Relaxed structures: P4/nmm NdOCl(001) on Fm-3m Na2S(111)

8 cells of NdOCl(001) on 7 of Na2S(111), with [010] along [1-21]; the film is strained by −0.6% and −1.6% in the plane and +1.5% along its normal. The learned potential PET-MAD placed the film on the substrate, for up to three pairs of terminations. DFT then relaxed up to 6 Å on each side of the interface, with the rest of the substrate held and the rest of the film rigid, and the same atoms of each slab alone.

The interface (48 Cl, 70 Na, 48 Nd, 48 O and 35 S atoms), relaxed in r2SCAN+rVV10:
249
Lattice="0 7.9313 0 -16.0269 -3.9656 0 0 0 51.84" pbc="T T F"
Na -13.732 -2.644 6.674
Na -16.022 1.322 6.674
Na -11.443 1.322 6.674
Na -6.864 1.322 6.674
Na -2.284 1.322 6.674
Na -9.153 5.288 6.674
Na -4.574 5.288 6.674
S -16.019 -1.32 7.527
S -11.44 -1.32 7.527
S -6.861 -1.32 7.527
S -13.73 2.645 7.527
S -9.15 2.645 7.527
S -4.571 2.645 7.527
S -2.282 6.611 7.527
Na -16.016 -3.96 8.503
Na -13.726 0.006 8.503
Na -9.147 0.006 8.503
Na -4.568 0.006 8.503
Na -11.437 3.972 8.503
Na -6.858 3.972 8.503
Na -2.278 3.972 8.503
Na -11.454 -1.325 10.356
Na -6.875 -1.325 10.356
Na -13.743 2.64 10.356
Na -9.164 2.64 10.356
Na -4.585 2.64 10.356
Na -0.006 2.64 10.356
Na -2.296 6.606 10.356
S -13.737 0 11.287
S -9.158 0 11.287
S -4.579 0 11.287
S 0 0 11.287
S -11.448 3.966 11.287
S -6.869 3.966 11.287
S -2.29 3.966 11.287
Na -13.737 -2.644 12.222
Na -11.448 1.322 12.222
Na -6.869 1.322 12.222
Na -2.29 1.322 12.222
Na -9.158 5.287 12.222
Na -4.579 5.287 12.222
Na 0 5.287 12.222
Na -13.737 0 14.091
Na -9.158 0 14.091
Na -4.579 0 14.091
Na 0 0 14.091
Na -11.448 3.966 14.091
Na -6.869 3.966 14.091
Na -2.29 3.966 14.091
S -13.737 -2.644 15.026
S -11.448 1.322 15.026
S -6.869 1.322 15.026
S -2.29 1.322 15.026
S -9.158 5.287 15.026
S -4.579 5.287 15.026
S 0 5.287 15.026
Na -11.448 -1.322 15.961
Na -6.869 -1.322 15.961
Na -13.737 2.644 15.961
Na -9.158 2.644 15.961
Na -4.579 2.644 15.961
Na 0 2.644 15.961
Na -2.29 6.609 15.961
Na -13.737 -2.644 17.83
Na -11.448 1.322 17.83
Na -6.869 1.322 17.83
Na -2.29 1.322 17.83
Na -9.158 5.287 17.83
Na -4.579 5.287 17.83
Na 0 5.287 17.83
S -11.455 -1.317 18.761
S -6.875 -1.319 18.759
S -13.732 2.647 18.759
S -9.152 2.649 18.761
S -4.577 2.651 18.76
S -0.003 2.651 18.76
S -2.29 6.612 18.756
Na -16.023 -3.957 19.691
Na -13.746 0.007 19.715
Na -9.169 0.007 19.706
Na -4.585 0.009 19.691
Na -11.438 3.973 19.706
Na -6.862 3.973 19.715
Na -2.29 3.973 19.716
Na -11.459 -1.303 21.566
Na -6.877 -1.291 21.557
Na -13.732 2.675 21.556
Na -9.151 2.662 21.566
Na -4.576 2.655 21.568
Na -0.006 2.655 21.568
Na -2.291 6.648 21.551
S -16.016 -3.938 22.486
S -13.763 0.023 22.541
S -9.189 0.025 22.51
S -4.594 0.028 22.486
S -11.421 3.99 22.509
S -6.847 3.989 22.541
S -2.291 3.989 22.546
Na -11.476 1.362 23.315
Na -9.134 5.327 23.314
Na -4.569 5.329 23.289
Na -0.014 5.329 23.29
Na -13.716 -2.6 23.354
Na -6.894 1.365 23.353
Na -2.292 1.37 23.374
Cl -12.357 -2.111 25.901
Cl -12.28 1.856 25.93
Cl -8.251 1.855 25.901
Cl -4.262 1.866 25.895
Cl -0.317 1.866 25.895
Cl -8.329 5.822 25.93
Cl -4.3 5.828 25.956
Cl -0.282 5.829 25.956
Nd -14.31 -0.127 27.302
Nd -10.298 -0.125 27.313
Nd -6.29 -0.121 27.33
Nd -2.291 -0.118 27.34
Nd -14.319 3.845 27.33
Nd -10.311 3.841 27.313
Nd -6.299 3.839 27.301
Nd -2.291 3.838 27.302
O -14.314 -2.103 28.525
O -10.309 -2.107 28.518
O -12.306 -0.125 28.509
O -8.301 -0.124 28.515
O -4.295 -0.121 28.526
O -14.308 1.857 28.521
O -10.3 1.859 28.518
O -6.294 1.863 28.525
O -2.291 1.865 28.533
O -12.308 3.842 28.515
O -8.302 3.84 28.508
O -4.296 3.841 28.51
O -0.286 3.841 28.51
O -6.301 5.823 28.521
O -2.291 5.823 28.527
O -0.287 7.81 28.527
Nd -12.309 -2.104 29.725
Nd -12.306 1.856 29.723
Nd -8.3 1.862 29.725
Nd -4.294 1.867 29.732
Nd -0.287 1.867 29.732
Nd -8.302 5.822 29.723
Nd -4.295 5.819 29.727
Nd -0.286 5.818 29.727
Cl -14.311 -0.124 31.065
Cl -10.304 -0.124 31.065
Cl -6.298 -0.124 31.065
Cl -2.291 -0.124 31.065
Cl -14.311 3.842 31.065
Cl -10.304 3.842 31.065
Cl -6.298 3.842 31.065
Cl -2.291 3.842 31.065
Cl -12.308 -2.107 32.817
Cl -12.308 1.859 32.817
Cl -8.301 1.859 32.817
Cl -4.294 1.859 32.817
Cl -0.288 1.859 32.817
Cl -8.301 5.825 32.817
Cl -4.294 5.825 32.817
Cl -0.288 5.825 32.817
Nd -14.311 -0.124 34.163
Nd -10.304 -0.124 34.163
Nd -6.298 -0.124 34.163
Nd -2.291 -0.124 34.163
Nd -14.311 3.842 34.163
Nd -10.304 3.842 34.163
Nd -6.298 3.842 34.163
Nd -2.291 3.842 34.163
O -14.311 -2.107 35.377
O -10.304 -2.107 35.377
O -12.308 -0.124 35.369
O -8.301 -0.124 35.369
O -4.294 -0.124 35.369
O -14.311 1.859 35.377
O -10.304 1.859 35.377
O -6.298 1.859 35.377
O -2.291 1.859 35.377
O -12.308 3.842 35.369
O -8.301 3.842 35.369
O -4.294 3.842 35.369
O -0.288 3.842 35.369
O -6.298 5.825 35.377
O -2.291 5.825 35.377
O -0.288 7.808 35.369
Nd -12.308 -2.107 36.582
Nd -12.308 1.859 36.582
Nd -8.301 1.859 36.582
Nd -4.294 1.859 36.582
Nd -0.287 1.859 36.582
Nd -8.301 5.825 36.582
Nd -4.294 5.825 36.582
Nd -0.287 5.825 36.582
Cl -14.311 -0.124 37.93
Cl -10.304 -0.124 37.93
Cl -6.298 -0.124 37.93
Cl -2.291 -0.124 37.93
Cl -14.311 3.842 37.93
Cl -10.304 3.842 37.93
Cl -6.298 3.842 37.93
Cl -2.291 3.842 37.93
Cl -12.308 -2.107 39.681
Cl -12.308 1.859 39.681
Cl -8.301 1.859 39.681
Cl -4.294 1.859 39.681
Cl -0.288 1.859 39.681
Cl -8.301 5.825 39.681
Cl -4.294 5.825 39.681
Cl -0.288 5.825 39.681
Nd -14.308 -0.122 41.085
Nd -10.302 -0.122 41.085
Nd -6.295 -0.122 41.085
Nd -2.288 -0.122 41.085
Nd -14.308 3.843 41.085
Nd -10.302 3.843 41.085
Nd -6.295 3.843 41.085
Nd -2.288 3.843 41.085
O -14.306 -2.106 42.349
O -10.3 -2.106 42.349
O -12.303 -0.123 42.338
O -8.296 -0.123 42.338
O -4.29 -0.123 42.338
O -14.306 1.86 42.349
O -10.3 1.86 42.349
O -6.293 1.86 42.349
O -2.286 1.86 42.349
O -12.303 3.843 42.338
O -8.296 3.843 42.338
O -4.29 3.843 42.338
O -0.283 3.843 42.338
O -6.293 5.825 42.349
O -2.286 5.825 42.349
O -0.283 7.809 42.338
Nd -12.306 -2.106 43.607
Nd -12.306 1.859 43.607
Nd -8.299 1.859 43.607
Nd -4.292 1.859 43.607
Nd -0.285 1.859 43.607
Nd -8.299 5.825 43.607
Nd -4.292 5.825 43.607
Nd -0.285 5.825 43.607
Cl -14.311 -0.122 45.061
Cl -10.304 -0.122 45.061
Cl -6.298 -0.122 45.061
Cl -2.291 -0.122 45.061
Cl -14.311 3.844 45.061
Cl -10.304 3.844 45.061
Cl -6.298 3.844 45.061
Cl -2.291 3.844 45.061

The strained slab of P4/nmm NdOCl(001) alone (48 Cl, 48 Nd and 48 O atoms), relaxed in r2SCAN+rVV10:
144
Lattice="0 7.9313 0 -16.0269 -3.9656 0 0 0 33.6" pbc="T T F"
Cl -12.309 -2.092 7.299
Cl -12.309 1.874 7.299
Cl -8.302 1.874 7.299
Cl -4.295 1.874 7.299
Cl -0.289 1.874 7.299
Cl -8.302 5.839 7.299
Cl -4.295 5.839 7.299
Cl -0.289 5.839 7.299
Nd -14.312 -0.11 8.73
Nd -10.306 -0.11 8.73
Nd -6.299 -0.11 8.73
Nd -2.292 -0.11 8.73
Nd -14.312 3.856 8.73
Nd -10.306 3.856 8.73
Nd -6.299 3.856 8.73
Nd -2.292 3.856 8.73
O -14.312 -2.092 9.94
O -10.306 -2.092 9.94
O -12.309 -0.109 9.931
O -8.302 -0.109 9.931
O -4.295 -0.11 9.931
O -14.312 1.873 9.94
O -10.306 1.873 9.94
O -6.299 1.873 9.94
O -2.292 1.873 9.94
O -12.309 3.856 9.931
O -8.302 3.856 9.931
O -4.295 3.856 9.931
O -0.289 3.856 9.931
O -6.299 5.839 9.94
O -2.292 5.839 9.94
O -0.289 7.822 9.931
Nd -12.309 -2.092 11.141
Nd -12.309 1.873 11.141
Nd -8.302 1.873 11.141
Nd -4.295 1.873 11.141
Nd -0.289 1.873 11.141
Nd -8.302 5.839 11.141
Nd -4.295 5.839 11.141
Nd -0.289 5.839 11.141
Cl -14.313 -0.11 12.491
Cl -10.306 -0.11 12.491
Cl -6.299 -0.11 12.491
Cl -2.292 -0.11 12.491
Cl -14.313 3.856 12.491
Cl -10.306 3.856 12.491
Cl -6.299 3.856 12.491
Cl -2.292 3.856 12.491
Cl -12.309 -2.092 14.243
Cl -12.309 1.873 14.243
Cl -8.303 1.873 14.243
Cl -4.296 1.873 14.243
Cl -0.289 1.873 14.243
Cl -8.303 5.839 14.243
Cl -4.296 5.839 14.243
Cl -0.289 5.839 14.243
Nd -14.313 -0.11 15.589
Nd -10.306 -0.11 15.589
Nd -6.299 -0.11 15.589
Nd -2.293 -0.11 15.589
Nd -14.313 3.856 15.589
Nd -10.306 3.856 15.589
Nd -6.299 3.856 15.589
Nd -2.293 3.856 15.589
O -14.313 -2.092 16.802
O -10.306 -2.093 16.802
O -12.309 -0.11 16.795
O -8.303 -0.11 16.795
O -4.296 -0.11 16.795
O -14.313 1.873 16.802
O -10.306 1.873 16.802
O -6.299 1.873 16.802
O -2.292 1.873 16.802
O -12.309 3.856 16.795
O -8.303 3.856 16.795
O -4.296 3.856 16.795
O -0.289 3.856 16.795
O -6.299 5.839 16.802
O -2.292 5.839 16.802
O -0.289 7.822 16.795
Nd -12.309 -2.092 18.008
Nd -12.309 1.873 18.008
Nd -8.303 1.873 18.008
Nd -4.296 1.873 18.008
Nd -0.289 1.873 18.008
Nd -8.303 5.839 18.008
Nd -4.296 5.839 18.008
Nd -0.289 5.839 18.008
Cl -14.313 -0.11 19.356
Cl -10.306 -0.11 19.356
Cl -6.299 -0.11 19.356
Cl -2.292 -0.11 19.356
Cl -14.313 3.856 19.356
Cl -10.306 3.856 19.356
Cl -6.299 3.856 19.356
Cl -2.292 3.856 19.356
Cl -12.309 -2.092 21.107
Cl -12.309 1.873 21.107
Cl -8.303 1.873 21.107
Cl -4.296 1.873 21.107
Cl -0.289 1.873 21.107
Cl -8.303 5.839 21.107
Cl -4.296 5.839 21.107
Cl -0.289 5.839 21.107
Nd -14.31 -0.108 22.511
Nd -10.303 -0.108 22.511
Nd -6.297 -0.108 22.511
Nd -2.29 -0.108 22.511
Nd -14.31 3.857 22.511
Nd -10.303 3.857 22.511
Nd -6.297 3.857 22.511
Nd -2.29 3.857 22.511
O -14.308 -2.092 23.774
O -10.301 -2.092 23.774
O -12.305 -0.109 23.764
O -8.298 -0.108 23.764
O -4.291 -0.109 23.764
O -14.308 1.874 23.774
O -10.301 1.874 23.774
O -6.295 1.874 23.774
O -2.288 1.874 23.774
O -12.305 3.857 23.764
O -8.298 3.857 23.764
O -4.291 3.857 23.764
O -0.285 3.857 23.764
O -6.295 5.839 23.774
O -2.288 5.839 23.774
O -0.285 7.823 23.764
Nd -12.307 -2.092 25.033
Nd -12.307 1.873 25.033
Nd -8.301 1.873 25.033
Nd -4.294 1.873 25.033
Nd -0.287 1.873 25.033
Nd -8.301 5.839 25.033
Nd -4.294 5.839 25.033
Nd -0.287 5.839 25.033
Cl -14.313 -0.108 26.487
Cl -10.306 -0.108 26.487
Cl -6.299 -0.108 26.487
Cl -2.293 -0.108 26.487
Cl -14.313 3.858 26.487
Cl -10.306 3.858 26.487
Cl -6.299 3.858 26.487
Cl -2.293 3.858 26.487
